Relaxed surfaces of GeHg5Se6Cd12S12 (P1)

Miller indices refer to the conventional cell with roughly a = 10.0 Å, b = 9.9 Å, c = 9.9 Å, alpha = 102.2°, beta = 101.6°, gamma = 78.4°. A slab's termination, or an adsorbate's site, needn't be the most stable one. Unless it was free, the lattice is the bulk crystal's, which may come from another functional.

A (011) slab (24 Cd, 2 Ge, 10 Hg, 24 S and 12 Se atoms), relaxed in r2SCAN+rVV10 with the first 24 atoms held:
72
Lattice="9.9927 0 0 4.0121 14.9638 0 0 0 25.019" pbc="T T F"
Hg 2.028 2.878 11.149
Se 10.084 1.002 11.327
Se 4.731 6.083 11.308
S 5.982 0.2 11.368
Cd 7.657 2.083 11.417
S 5.388 10.165 11.42
Se 9.431 10.958 11.388
Cd 7.055 12.082 11.376
Hg 11.209 12.917 11.37
S 10.615 5.098 11.482
Cd 2.279 7.059 11.469
Hg 6.684 7.972 11.571
Ge 9.936 3.833 13.448
Cd 4.607 0.305 13.489
Se 3.372 2.641 13.48
S 7.532 3.609 13.477
Hg 5.086 4.677 13.487
Se 8.219 7.25 13.505
S 12.087 8.532 13.487
Cd 3.882 10.293 13.454
Se 12.732 12.667 13.531
S 6.815 13.496 13.459
Cd 4.547 14.611 13.545
Hg 9.599 9.431 13.589
Ge 11.45 12.716 7.041
S 10.188 0.856 7.072
Se 10.542 5.214 7.109
S 4.876 5.913 7.098
Se 5.267 10.228 7.074
Se 10.02 14.798 7.142
S 9.738 11.074 7.195
Cd 1.414 2.886 7.698
Hg 7.388 11.5 7.713
Hg 7.894 1.459 7.752
Cd 2.614 6.572 7.777
Cd 6.128 7.906 7.794
S 3.477 2.586 9.125
Cd 5.166 4.526 9.17
Cd 9.872 9.523 9.198
S 12.571 12.6 9.229
Cd 4.396 14.415 9.154
Cd 4.54 0.234 9.28
S 7.464 3.456 9.291
Cd 9.158 5.385 9.337
S 8.079 7.692 9.331
Cd 3.923 10.397 9.338
S 6.733 13.452 9.296
S 12.176 8.482 9.352
S 10.576 5.142 15.388
Cd 7.774 1.991 15.493
Cd 2.412 6.989 15.468
Cd 6.59 7.91 15.48
S 5.362 10.134 15.512
Cd 7.101 12.005 15.519
S 5.989 0.186 15.597
S 10.156 1.018 15.643
S 4.791 6.04 15.612
S 9.456 11.025 15.587
Cd 1.896 2.948 15.744
Cd 11.185 12.901 15.679
Cd 5.246 4.084 17.098
Hg 8.549 5.534 17.121
Cd 9.872 9.077 17.099
Hg 3.366 10.389 17.123
Hg 3.945 0.498 17.222
Cd 4.505 14.003 17.156
S 7.868 7.785 17.684
S 3.284 2.777 17.806
Se 7.584 3.285 17.786
Se 12.179 8.216 17.795
S 12.567 12.627 17.772
Se 6.87 13.255 17.836

A (011) slab (24 Cd, 2 Ge, 10 Hg, 24 S and 12 Se atoms), relaxed in r2SCAN+rVV10 with the first 24 atoms held:
72
Lattice="9.9927 0 0 4.0121 14.9638 0 0 0 25.0786" pbc="T T F"
Cd 4.607 0.305 11.53
Se 3.372 2.641 11.521
S 7.532 3.609 11.518
Ge 9.936 3.833 11.489
Hg 5.086 4.677 11.528
Se 8.219 7.25 11.546
S 12.087 8.532 11.528
Cd 3.882 10.293 11.495
S 6.815 13.496 11.5
Hg 9.599 9.431 11.63
Se 12.732 12.667 11.572
Cd 4.547 14.611 11.586
S 5.496 10.096 13.448
Cd 7.732 2.006 13.516
S 10.627 5.093 13.481
Cd 2.38 6.97 13.473
Cd 6.613 7.802 13.528
Cd 7.152 12.025 13.526
S 6.016 0.168 13.613
S 4.749 6.059 13.634
S 9.458 11.009 13.64
S 10.084 1.018 13.669
Cd 1.895 2.836 13.74
Cd 11.16 12.876 13.695
S 3.33 2.665 7.045
S 12.582 12.595 7.142
S 6.843 13.372 7.212
S 7.55 3.425 7.295
S 7.853 7.701 7.251
S 12.102 8.312 7.268
Cd 5.233 4.057 7.746
Cd 4.526 13.971 7.739
Cd 4.062 0.431 7.825
Cd 9.824 9.038 7.809
Cd 3.356 10.345 7.826
Cd 8.613 5.51 8.031
Hg 2.04 2.991 9.126
Se 4.78 6.067 9.333
Hg 11.339 12.913 9.307
S 5.996 0.193 9.411
Se 10.137 1.022 9.368
Cd 7.691 2.084 9.41
S 5.316 10.184 9.399
Cd 7.034 12.086 9.364
Cd 2.352 7.105 9.463
Hg 6.744 8.047 9.545
Se 9.442 11.009 9.471
S 10.608 5.152 9.58
Se 12.205 8.499 15.626
Hg 4.152 10.458 15.585
Se 7.445 3.475 15.69
Cd 5.05 4.601 15.725
Hg 9.263 5.475 15.725
S 8.037 7.751 15.669
Cd 9.822 9.608 15.723
Se 6.719 13.438 15.684
Hg 4.593 0.331 15.754
S 3.377 2.659 15.764
S 12.579 12.611 15.76
Cd 4.31 14.514 15.774
Cd 6.099 7.921 17.247
Hg 7.905 1.464 17.33
Cd 1.41 2.911 17.309
Cd 2.606 6.58 17.334
Hg 7.445 11.491 17.382
S 9.797 11.043 17.821
S 10.217 0.859 17.93
S 4.891 5.89 17.884
Se 10.026 14.792 17.902
Se 10.533 5.224 18.011
Se 5.27 10.263 17.967
Ge 11.483 12.717 17.955

A (1-10) slab (24 Cd, 2 Ge, 10 Hg, 24 S and 12 Se atoms), relaxed in r2SCAN+rVV10 with the first 24 atoms held:
72
Lattice="9.947 0 0 -4.0932 14.9305 0 0 0 25.2907" pbc="T T F"
Ge 7.742 1.661 10.364
S 3.159 8.839 11.545
Cd 0.883 0.668 11.697
S 7.91 3.731 11.675
Cd 6.146 5.591 11.679
Cd 2.105 6.53 11.695
S -0.884 9.681 11.738
Cd 1.428 10.697 11.678
Cd -2.557 11.576 11.662
S -1.425 13.825 11.742
S 3.806 4.688 11.8
S 4.315 14.74 11.762
Se 5.554 1.418 13.491
Hg 4.501 9.019 13.627
Se 1.195 2.172 13.848
Se 6.409 7.116 13.831
Se 5.876 11.336 13.815
Hg -0.644 4.075 13.874
Se 0.599 6.421 13.856
Cd -1.214 8.361 13.87
Se 1.653 12.088 13.894
Hg 4.009 13.228 13.939
Hg 0.009 14.267 13.91
Hg 3.693 3.149 13.951
Se 8.394 4.249 7.278
Se 3.524 8.947 7.287
Se 4.565 14.297 7.299
Se -0.974 9.47 7.38
Se -0.972 13.965 7.406
Hg 8.1 1.784 7.463
Se 3.706 4.341 7.45
Hg 6.069 5.069 7.961
Hg 2.706 6.636 7.982
Hg 1.394 10.184 8.019
Hg -2.011 11.727 8.046
Cd 1.021 0.283 8.104
S 0.689 6.464 9.614
S 6.457 7.066 9.63
Cd 4.82 9.04 9.598
S 5.928 11.346 9.61
S 1.833 12.141 9.65
S 5.518 1.404 9.726
S 1.254 2.21 9.696
Cd -0.397 4.22 9.728
Cd -1.209 8.199 9.687
Cd 4.149 13.177 9.718
Cd 3.652 3.128 9.843
Cd 0.201 14.109 9.796
Cd 6.659 1.58 15.88
S 7.844 3.87 15.968
S 3.757 4.683 16.012
S 3.326 8.816 15.967
S -0.844 9.664 16.003
Cd -2.539 11.61 16.034
S -1.448 13.867 15.981
S 4.356 14.619 16.045
Cd 0.811 0.735 16.064
Cd 6.075 5.712 16.098
Cd 2.065 6.605 16.098
Cd 1.51 10.604 16.127
Ge 5.72 9.121 16.603
Cd 3.38 2.707 17.531
Cd -0.126 4.11 17.509
Cd -1.329 7.709 17.548
Cd 4.034 12.575 17.505
Cd 0.559 14.056 17.515
S 5.382 1.403 18.042
S 5.891 11.058 18.017
S 0.615 6.365 18.142
S 6.228 7.322 18.069
S 1.093 2.092 18.158
S 1.739 12.025 18.179

A (101) slab (24 Cd, 2 Ge, 10 Hg, 24 S and 12 Se atoms), relaxed in r2SCAN+rVV10 with the first 24 atoms held:
72
Lattice="9.9697 0 0 -4.1174 14.8863 0 0 0 26.3749" pbc="T T F"
Cd 0.369 0.487 11.454
S 2.784 1.355 11.509
S 8.553 2.265 11.484
Cd 5.646 5.377 11.454
S 7.967 6.378 11.515
Cd 0.961 10.485 11.453
S 3.296 11.389 11.481
Cd -0.285 4.524 11.622
S 3.894 7.215 11.555
Cd 4.962 9.513 11.553
S -0.842 12.31 11.572
Ge -0.695 14.359 12.88
Se 0.623 8.84 13.495
Hg 7.112 2.017 13.578
Cd 2.874 2.864 13.588
Se 5.291 3.936 13.622
S 1.205 4.747 13.64
Cd -1.768 7.762 13.616
Hg -2.433 11.712 13.603
Cd 3.402 12.79 13.563
Se 5.845 13.82 13.578
S 1.642 14.653 13.574
Hg 2.604 6.979 13.745
S 6.368 9.523 13.671
Se 2.892 1.546 7.019
Se 3.379 11.615 7.037
Se 8.077 6.665 7.102
S 8.432 2.016 7.242
S -0.929 12.24 7.249
S 3.702 7.172 7.311
Hg -1.066 4.343 7.555
Cd 0.572 0.859 7.816
Hg 4.481 9.445 7.784
Cd 1.022 10.869 7.789
Cd 5.724 5.918 7.855
Hg 0.025 14.4 8.085
Hg 3.038 2.992 9.197
Hg 3.501 12.977 9.271
Cd 7.087 1.951 9.382
S 5.433 3.944 9.384
Se 1.09 4.744 9.388
S 0.713 8.979 9.422
Cd -2.242 12.084 9.379
S 5.95 13.894 9.425
Cd 2.403 7.031 9.482
Cd -1.549 7.818 9.461
Se 6.549 9.718 9.471
Se 1.683 14.667 10.004
S 7.942 6.398 15.723
S 3.313 11.377 15.705
Se -0.785 12.099 15.73
Cd 0.49 0.314 15.806
S 2.755 1.499 15.77
Se 8.615 2.266 15.77
Cd -0.174 4.676 15.753
Hg 1.066 10.084 15.793
Hg 5.656 5.244 15.933
Cd 5.081 9.525 15.891
Cd 0.419 14.484 15.869
Se 3.77 7.207 16.025
Cd 3.082 3.439 17.332
Cd -1.544 8.269 17.311
Cd 3.684 13.28 17.302
Cd 6.616 1.974 17.42
Cd -2.768 11.9 17.407
S 1.21 4.964 17.833
S 0.807 8.704 17.906
S 5.963 13.935 17.947
S 6.488 9.623 17.97
S 1.729 14.599 17.985
S 5.368 3.979 18.088
Ge 2.403 6.967 18.22

A (2-11) slab (36 Cd, 3 Ge, 15 Hg, 36 S and 18 Se atoms), relaxed in r2SCAN+rVV10 with the first 36 atoms held:
108
Lattice="12.5167 0 0 0.0629 20.495 0 0 0 23.4232" pbc="T T F"
Se 7.348 4.034 10.838
Ge 1.049 9.546 10.898
S 3.034 17.908 11.124
Se 7.395 11.073 11.245
Se 7.365 17.853 11.227
S 11.563 17.896 11.247
Cd 3.119 20.447 11.233
S 3.157 4.185 11.256
S 11.469 4.199 11.3
Hg 7.439 6.57 11.321
Cd 3.068 6.7 11.26
S 3.045 10.933 11.255
S 11.604 10.94 11.264
Cd 3.045 13.496 11.264
Cd 7.417 13.728 11.253
Cd 11.527 20.435 11.34
Hg 7.317 0.015 11.367
Cd 11.526 6.718 11.364
Cd 11.599 13.504 11.395
Cd 1.07 3.329 12.377
Cd 9.326 3.333 12.389
Cd 1.077 16.954 12.436
Cd 9.58 16.978 12.441
Hg 5.031 17.115 12.369
S 1.032 0.802 12.483
Hg 5.41 3.519 12.45
Se 5.24 7.576 12.485
S 9.452 7.619 12.504
S 1.072 7.74 12.5
Cd 9.514 10.145 12.537
Hg 5.23 10.222 12.526
S 1.102 14.447 12.538
Se 5.2 14.42 12.501
S 9.501 14.419 12.515
Se 5.139 0.806 12.585
S 9.425 0.787 12.56
Ge 7.283 2.741 7.048
Se 1.129 4.022 7.323
Se 1.119 10.743 7.313
Se 1.096 17.607 7.255
S 9.329 10.927 7.355
S 9.38 17.763 7.434
S 9.285 3.9 7.511
S 5.318 3.998 7.52
S 5.271 10.907 7.455
S 5.245 17.753 7.485
Hg 1.098 13.111 8.148
Hg 1.181 19.965 8.126
Cd 1.127 6.421 8.168
Cd 9.395 13.209 8.171
Cd 9.296 20.051 8.221
Cd 9.249 6.19 8.272
Cd 5.25 13.187 8.252
Cd 5.341 20.028 8.279
Cd 5.387 6.271 8.355
Hg 11.364 10.37 8.648
Cd 7.329 10.211 8.712
Cd 3.202 16.981 8.719
Cd 7.325 17.03 8.681
Hg 11.466 17.254 8.736
S 3.162 0.77 8.828
Se 11.458 0.773 8.826
S 7.259 0.958 8.825
Cd 3.198 3.341 8.833
Hg 11.594 3.496 8.834
S 3.263 7.529 8.835
Se 11.411 7.551 8.824
Cd 3.292 10.153 8.756
S 7.327 14.452 8.812
S 7.352 7.648 8.867
S 3.173 14.399 8.873
Se 11.521 14.465 8.905
Se 1.095 11.086 14.281
Ge 7.335 16.231 14.451
S 9.333 4.195 14.793
Cd 1.093 0.012 14.942
Se 1.033 4.224 14.878
S 5.211 4.204 14.919
Cd 9.318 6.775 14.912
S 9.451 10.987 14.917
S 5.375 17.72 14.91
S 9.313 17.749 14.895
Se 1.088 17.821 14.929
Cd 5.246 6.783 15.035
S 5.294 11.043 14.968
Cd 9.387 13.537 14.967
Cd 9.383 20.338 14.984
Cd 5.279 13.6 15.079
Cd 5.313 20.306 15.107
Hg 1.146 13.573 15.218
Cd 3.084 9.866 15.312
Hg 11.823 9.744 15.411
Cd 3.176 2.864 15.48
Cd 7.289 2.916 15.466
Hg 11.358 2.859 15.492
Hg 1.093 6.858 15.543
Cd 7.382 9.763 15.51
Hg 11.379 16.53 15.609
Cd 3.263 16.556 15.569
S 7.371 14.646 16.114
S 3.15 0.582 16.253
S 7.312 0.642 16.255
S 7.318 7.465 16.255
S 3.265 7.654 16.326
Se 11.459 0.516 16.371
S 3.248 14.277 16.38
Se 11.308 7.527 16.49
Se 11.456 14.18 16.489
